Relaxed structures: BaTi on amorphous Al2O3

The learned potential PET-MAD made the oxide and the electrode by melting and quenching. DFT then relaxed the atoms toward forces of 0.1 eV/Å.

A periodic stack of oxide and electrode (Al58Ba15O87Ti15), relaxed in r2SCAN:
175
Lattice="10.5 0 0 0 10.5 0 0 0 26.7261" pbc="T T T"
Al 8.664 8.513 0.034
Al 2.753 5.86 0.204
O 6.117 3.222 0.528
O 3.461 4.095 0.608
O 8.931 4.611 0.606
Al 0.336 0.441 0.658
O 3.998 1.203 0.736
Al 5.761 1.515 0.706
O 6.207 5.703 0.662
Al 2.813 2.507 0.934
O 1.673 9.736 0.914
Al 3.522 9.955 0.901
O 1.076 5.927 1.118
Al 1.035 7.844 1.124
Al 5.688 7.411 1.167
Al 7.255 4.405 1.27
O 3.963 6.73 1.39
O 9.695 8.005 1.458
O 4.953 9.253 1.73
Al 10.099 5.274 1.776
O 10.257 1.102 2.213
O 6.251 1.085 2.365
O 2.396 2.427 2.662
O 6.684 7.616 2.665
O 1.865 7.853 2.76
O 0.209 4.041 2.896
O 8.976 6.083 2.945
O 8.163 9.707 2.936
Al 6.325 9.787 2.852
O 7.405 3.868 2.968
Al 3.271 6.733 3.014
Al 0.658 2.349 3.113
Al 8.529 7.893 3.058
Al 6.589 2.371 3.543
O 2.653 5.172 3.508
Al 9.347 0.41 3.69
Al 3.242 3.528 3.84
Al 8.18 5.056 4.202
O 4.911 2.84 4.271
O 4.327 7.191 4.345
Al 1.161 8.314 4.287
O 7.972 1.574 4.406
Al 0.892 4.921 4.378
Al 6.156 7.368 4.417
O 5.894 9.342 4.529
O 10.306 9.464 4.498
O 0.222 1.566 4.621
O 8.004 7.654 4.84
O 6.602 5.574 4.902
O 0.772 6.665 4.944
O 1.904 3.523 5.098
O 9.634 4.588 5.159
O 2.466 8.876 5.3
Al 1.321 1.978 6.018
Al 4.83 2.43 6.071
Al 3.742 7.589 6.099
O 3.246 1.512 6.159
Al 7.912 1.663 6.217
Al 5.911 9.897 6.193
O 6.119 1.194 6.338
Al 10.219 9.844 6.315
Al 2.853 10.251 6.354
Al 5.955 5.557 6.635
Al 8.12 7.713 6.621
O 8.957 0.403 6.746
O 1.2 0.205 6.787
Al 0.661 6.851 6.754
O 5.059 3.97 6.874
Al 9.755 4.031 6.857
O 9.913 8.159 6.907
O 4.312 9.372 6.872
O 8.29 3.107 7.099
O 2.39 6.912 7.083
O 7.023 8.977 7.136
O 0.559 2.891 7.304
O 7.465 6.267 7.433
O 10.484 5.487 7.607
Ba 2.639 4.548 8.159
Ba 5.593 8.224 9.133
Ba 9.686 1.494 9.283
Ba 9.079 6.099 9.829
Ba 5.681 3.621 11.002
Ba 2.076 9.307 11.283
Ba 8.047 9.219 12.739
Ti 8.288 2.171 12.926
Ba 1.228 4.551 12.868
Ti 5.547 1.266 13.288
Ti 0.172 1.026 13.481
Ti 2.882 1.557 13.526
Ti 8.506 5.123 13.503
Ba 4.779 6.929 13.948
Ti 0.183 7.881 14.046
Ti 6.765 3.666 14.333
Ti 1.877 9.703 14.463
Ti 7.119 1.198 15.302
Ti 9.4 2.905 15.27
Ti 4.268 0.14 15.432
Ti 4.527 2.55 15.474
Ti 1.569 1.42 15.837
Ti 9.868 10.365 15.845
Ba 8.668 6.966 16.662
Ba 1.517 4.524 17.109
Ba 2.57 7.973 17.182
Ti 9.994 1.91 17.834
Ba 6.745 3.873 17.883
Al 10.344 9.64 18.429
Ba 7.091 10.42 18.789
Ba 2.76 1.28 19.05
O 1.454 9.528 19.196
O 0.23 2.173 19.561
O 3.625 7.924 19.581
Al 0.468 6.179 19.797
O 9.216 9.225 19.791
O 1.59 4.812 19.898
O 6.527 6.56 19.873
Al 4.91 7.063 20.34
Al 2.243 8.615 20.415
O 5.923 2.572 20.454
O 4.331 5.276 20.613
O 9.418 6.474 20.794
Al 2.729 4.52 21.15
Al 7.678 6.293 21.147
Al 5.548 4.132 21.193
O 1.492 7.202 21.171
Al 9.378 8.256 21.191
Al 0.423 2.582 21.257
O 2.31 2.745 21.483
O 5.153 8.449 21.582
O 7.101 0.168 21.735
O 2.401 9.758 21.825
Al 5.954 1.613 21.971
O 10.417 3.983 22.129
O 6.912 4.947 22.059
O 7.815 7.861 22.052
O 10.182 1.129 22.151
Al 6.629 9.059 22.441
O 4.444 0.768 22.522
O 10.236 8.956 22.538
O 4.647 3.391 22.55
Al 8.483 0.972 22.707
Al 4.039 9.401 22.686
O 2.836 5.274 22.804
Al 2.028 6.829 22.822
Al 3.249 2.084 22.909
Al 0.921 10.335 22.897
O 7.307 2.364 22.975
Al 7.153 4.04 23.627
Al 10.316 4.853 23.577
O 3.142 8.016 23.594
O 1.787 1.222 23.69
O 0.491 6.522 23.672
O 5.63 9.284 23.875
Al 4.029 4.523 24.018
Al 10.263 8.14 24.149
O 8.411 10.482 24.11
O 8.66 4.661 24.318
O 3.138 3.044 24.497
O 1.067 9.34 24.538
O 5.767 4.31 24.707
Al 1.548 2.444 24.981
O 0.444 3.851 24.992
Al 2.558 8.612 25.173
O 9.181 7.717 25.362
O 3.831 5.602 25.485
Al 5.753 9.437 25.61
Al 8.23 0.696 25.662
Al 9.318 3.834 25.775
O 8.704 2.286 25.921
O 3.967 9.391 25.966
O 6.48 0.495 26.169
Al 5.107 4.589 26.421
O 2.016 7.469 26.352
O 1.39 1.846 26.69
O 6.774 8.364 26.679
O 9.312 10.226 26.712

A periodic stack of oxide and electrode (Al58Ba15O87Ti15), relaxed in r2SCAN:
175
Lattice="10.5 0 0 0 10.5 0 0 0 26.6755" pbc="T T T"
O 4.706 2.498 0.032
Al 5.893 8.695 0.082
O 10.195 7.548 0.172
O 5.641 10.374 0.257
O 6.824 4.293 0.416
Al 5.131 4.18 0.575
O 0.37 1.806 0.705
O 7.566 8.406 0.674
Al 0.673 3.545 0.817
O 4.577 7.731 0.763
Al 2.401 5.546 0.9
Al 5.605 1.347 1.105
O 0.343 9.75 1.233
Al 7.93 3.556 1.496
O 7.311 1.806 1.627
O 9.685 4.073 1.612
O 2.218 3.881 1.745
Al 0.234 8.041 1.909
O 1.593 6.752 1.97
Al 0.583 0.734 2.18
O 4.852 4.224 2.411
Al 7.624 7.872 2.366
O 4.539 1.591 2.532
O 9.176 7.065 2.515
Al 4.502 7.629 2.55
Al 7.934 0.633 2.841
Al 3.407 3.024 2.811
O 6.176 6.908 2.781
O 2.086 1.083 2.946
Al 9.437 5.332 2.919
O 7.781 4.599 2.983
O 4.184 9.215 3.008
O 9.657 0.935 3.201
Al 3.597 0.257 3.287
Al 6.129 5.171 3.279
O 7.564 9.392 3.32
O 3.576 6.605 3.721
Al 1.687 6.788 3.779
O 0.721 8.375 3.754
O 0.303 5.517 4.032
O 7.515 1.426 4.347
O 2.976 3.107 4.574
O 4.004 0.436 5.022
Al 9.259 1.261 5.012
O 6.176 5.108 5.016
Al 7.629 9.145 5.161
O 10.424 2.491 5.435
Al 0.253 8.837 5.482
O 9.238 9.95 5.467
Al 3.642 6.59 5.573
O 1.886 6.74 5.564
Al 1.503 3.196 5.696
O 7.457 7.535 5.688
Al 3.781 1.989 5.772
Al 0.145 5.865 5.849
Al 6.748 1.452 5.925
O 9.002 4.965 5.999
O 6.392 10.172 6.028
Al 7.502 5.858 6.08
Al 4.634 9.696 6.193
O 5.39 2.603 6.26
O 4.358 8.005 6.29
Al 5.403 4.435 6.465
O 10.194 7.474 6.465
O 8.287 1.899 6.636
O 3.877 5.167 6.554
O 1.278 9.771 6.577
O 0.917 4.493 6.708
O 2.369 2.057 6.808
Al 9.488 3.406 6.942
O 6.632 5.15 7.502
O 3.895 10.492 7.578
Al 2.087 0.403 7.691
Ba 1.814 7.576 8.307
Ba 9.251 10.241 8.362
Ba 6.075 7.379 9.049
Ba 1.615 3.346 9.255
Ti 4.213 0.156 9.575
Ba 6.843 3.098 9.621
Ti 1.683 0.198 10.947
Ti 6.374 10.358 11.041
Ti 9.407 1.201 11.645
Ti 3.909 1.399 11.895
Ti 3.876 9.227 11.926
Ti 8.851 9.178 11.982
Ba 9.817 5.304 12.322
Ti 1.071 8.476 12.309
Ba 3.51 5.315 12.419
Ti 1.137 2.099 12.74
Ti 10.313 0.034 13.73
Ti 2.512 10.488 13.761
Ba 6.438 7.427 13.98
Ba 6.617 0.905 14.064
Ti 10.038 7.896 14.483
Ti 2.122 7.885 14.78
Ba 2.446 3.233 15.603
Ba 8.884 3.612 15.748
Ti 0.548 6.489 16.641
Ba 4.386 9.744 17.267
Ba 0.253 10.035 17.299
Ba 7.752 7.541 17.932
Ba 4.589 4.926 18.514
Ti 0.392 5.154 18.656
Al 2.191 7.334 18.8
O 3.761 8.111 19.431
O 9.347 3.501 19.546
O 2.175 5.477 19.532
O 7.183 5.62 19.75
O 6.173 3.007 19.799
O 5.618 10.305 19.813
Al 7.707 3.924 19.903
O 1.119 8.408 19.877
Al 10.061 7.398 20.067
O 8.898 8.784 20.099
Al 6.394 1.267 20.368
O 2.98 0.17 20.538
O 0.114 0.529 20.486
O 1.323 2.98 20.467
Al 4.333 9.365 20.53
O 8.119 1.171 20.649
Al 10.152 2.356 20.67
Al 1.426 9.847 20.796
O 3.652 3.377 20.965
Al 9.043 10.246 21.032
Al 2.612 1.879 21.101
Al 2.18 4.582 21.113
Al 6.856 5.832 21.465
Al 5.313 3.558 21.601
O 5.111 5.569 21.56
O 7.326 4.063 21.81
O 10.061 6.951 21.843
O 5.608 1.724 21.9
O 2.456 6.48 21.864
O 4.555 8.61 22.236
O 9.97 2.787 22.417
Al 4.079 6.779 22.44
O 1.305 9.147 22.421
O 1.8 1.283 22.615
Al 1.116 7.365 22.573
O 7.449 6.903 22.66
O 9.353 10.312 22.848
O 1.969 4.13 22.874
Al 8.484 3.427 23.142
Al 9.246 6.482 23.441
O 4.96 3.574 23.467
Al 0.622 10.49 23.463
Al 5.758 1.998 23.626
Al 1.094 2.671 23.556
Al 4.849 9.685 23.759
O 6.704 9.687 23.845
O 7.542 1.98 23.917
O 8.92 4.86 23.949
Al 3.387 4.277 24.013
Al 7.023 7.903 24.025
O 3.873 6.04 24.092
O 0.493 6.722 24.093
Al 8.215 0.285 24.156
O 4.594 0.878 24.336
O 0.252 1.462 24.598
O 8.63 7.762 24.664
O 3.813 8.793 24.845
O 2.592 2.933 24.915
O 0.848 9.54 25.002
O 5.895 7.553 25.311
Al 3.519 1.605 25.641
Al 4.122 6.986 25.677
O 8.977 10.332 25.735
Al 0.729 6.611 25.788
Al 2.388 9.172 25.776
Al 0.321 0.466 26.118
O 2.313 7.356 26.161
Al 8.95 8.589 26.187
O 2.487 0.364 26.328
O 1.051 5.004 26.487
O 3.938 5.338 26.652

A periodic stack of oxide and electrode (Al58Ba15O87Ti15), relaxed in r2SCAN:
175
Lattice="10.5 0 0 0 10.5 0 0 0 26.9367" pbc="T T T"
Al 3.574 1.095 0.029
O 4.322 2.705 0.105
O 0.052 4.969 0.197
O 5.556 7.393 0.258
Al 1.712 5.295 0.404
O 4.947 10.301 0.364
Al 4.28 8.685 0.509
Al 5.942 3.035 0.708
Al 9.69 9.781 0.781
O 8.273 3.621 0.884
Al 6.636 10.322 0.856
O 9.705 1.028 1.086
O 6.837 1.559 1.074
O 1.874 7.016 1.074
Al 9.32 5.051 1.422
Al 1.138 1.002 1.466
Al 6.247 6.182 1.47
O 8.008 6.293 1.52
O 5.405 4.598 1.59
O 0.885 9.71 1.717
O 2.992 1.109 1.828
Al 8.454 2.054 1.779
O 2.169 4.388 1.949
O 9.251 8.569 1.926
O 3.861 8.631 2.238
O 6.674 9.313 2.36
Al 3.833 4.483 2.521
Al 2.612 7.414 2.657
Al 7.862 7.822 2.71
O 0.69 2.174 2.832
Al 0.642 3.977 2.941
O 6.272 6.908 3.099
Al 10.494 8.798 3.18
O 3.717 6.107 3.257
Al 3.598 1.467 3.422
O 7.951 1.94 3.416
Al 5.164 9.284 3.378
O 4.183 3.194 3.693
O 5.126 0.562 3.773
O 1.354 7.739 3.869
O 8.912 7.895 4.15
O 10.319 10.274 4.119
Al 0.699 1.317 4.392
Al 6.725 1.257 4.419
Al 5.041 6.686 4.366
O 2.401 1.058 4.619
O 0.828 4.038 4.737
O 4.797 8.344 4.798
O 5.537 5.268 5.33
O 7.471 0.056 5.427
Al 4.82 3.599 5.398
Al 9.192 0.015 5.456
O 6.188 2.472 5.646
Al 1.47 7.149 5.669
O 10.097 1.564 5.79
Al 8.962 7.544 5.838
Al 10.044 4.597 5.923
O 2.512 5.82 5.996
O 10.3 6.375 5.964
O 8.323 4.307 6.063
Al 2.052 4.165 6.16
O 3.449 3.179 6.363
Al 6.911 5.436 6.524
O 9.458 9.117 6.548
O 7.491 7.042 6.598
O 1.673 8.518 6.717
Ba 3.237 0.322 6.936
Al 7.366 2.981 6.948
O 0.552 3.725 7.19
Al 10.31 1.952 7.607
O 6.4 4.249 7.707
O 0.764 0.4 7.798
O 8.439 1.947 7.844
Al 0.357 9.098 7.785
Ba 7.092 9.472 7.993
Ba 3.083 7.903 9.807
Ti 0.474 0.397 9.88
Ti 8.616 1.682 9.941
Ba 0.86 4.047 10.217
Ba 5.641 4.157 10.21
Ba 9.442 7.433 10.735
Ti 2.976 0.819 11.102
Ti 6.099 0.926 11.64
Ti 6.121 8.777 11.56
Ti 8.734 10.367 11.999
Ti 0.115 1.633 12.213
Ti 1.423 9.711 12.259
Ti 8.144 2.595 12.443
Ti 4.227 9.748 12.905
Ba 2.786 6.392 13.698
Ba 6.691 6.234 13.781
Ti 6.789 9.952 13.902
Ba 2.622 2.032 14.228
Ti 6.236 2.018 14.229
Ti 8.81 1.119 14.524
Ba 9.957 8.689 15.003
Ba 9.411 4.026 15.893
Ti 7.267 0.407 16.597
Ba 4.144 9.605 16.81
Ba 4.942 3.226 17.414
Ba 7.118 7.316 17.915
Ba 0.39 0.404 18.422
O 9.267 5.462 18.428
Ti 6.817 0.252 19.175
O 0.533 8.083 19.329
Al 9.968 6.727 19.506
Al 9.816 4.207 19.574
O 10.317 2.539 19.675
O 4.044 3.601 19.802
O 2.64 0.889 20.118
O 0.426 5.389 20.279
O 6.313 5.768 20.408
O 8.564 7.433 20.392
O 8.248 0.7 20.518
Al 2.977 2.493 20.693
O 8.461 3.799 20.734
Al 8.534 9.34 20.71
Al 4.794 4.841 20.765
Al 3.916 10.278 20.783
Al 9.126 2.136 20.924
Al 1.124 8.425 20.924
O 2.852 8.748 20.93
O 3.472 5.937 21.195
Al 7.026 7.27 21.432
Al 7.252 4.707 21.546
Al 1.765 5.372 21.472
O 1.874 3.608 21.606
O 10.281 9.449 21.587
O 5.789 3.874 22.011
Al 3.653 7.549 22
O 1.19 7.022 22.06
O 5.402 7.649 22.081
O 7.45 8.975 22.141
O 3.726 2.166 22.269
O 7.692 6.031 22.6
O 4.309 10.022 22.63
O 9.444 2.147 22.665
Al 5.852 9.202 22.918
Al 5.249 2.511 23.083
Al 2.672 3.385 23.27
Al 10.357 9.428 23.364
O 6.62 1.522 23.505
O 2.269 5.208 23.505
O 10.097 5.07 23.6
Al 0.752 6.446 23.748
O 3.199 7.744 23.71
Al 8.294 1.394 23.871
Al 10.195 3.317 23.86
O 9.895 7.725 23.899
O 1.358 10.054 24.033
Al 8.604 6.34 24.098
O 1.309 2.575 24.174
O 9.001 10.277 24.206
O 4.197 3.384 24.257
Al 3.577 9.457 24.373
O 5.354 8.902 24.652
Al 3.134 6.239 24.788
O 7.584 7.702 24.887
Al 1.763 1.01 24.955
O 8.924 2.675 25.007
O 4.929 5.961 24.975
O 3.489 0.624 25.137
O 1.447 6.777 25.365
Al 5.928 7.358 25.364
Al 8.709 8.936 25.407
O 8.282 5.426 25.496
Al 4.587 4.176 25.749
Al 8.076 3.861 26.019
O 6.321 3.735 26.078
O 3.012 8.73 26.236
O 3.076 5.032 26.256
O 10.313 8.872 26.305
Al 1.387 8.072 26.577
O 1.665 1.218 26.704
O 7.986 9.764 26.818
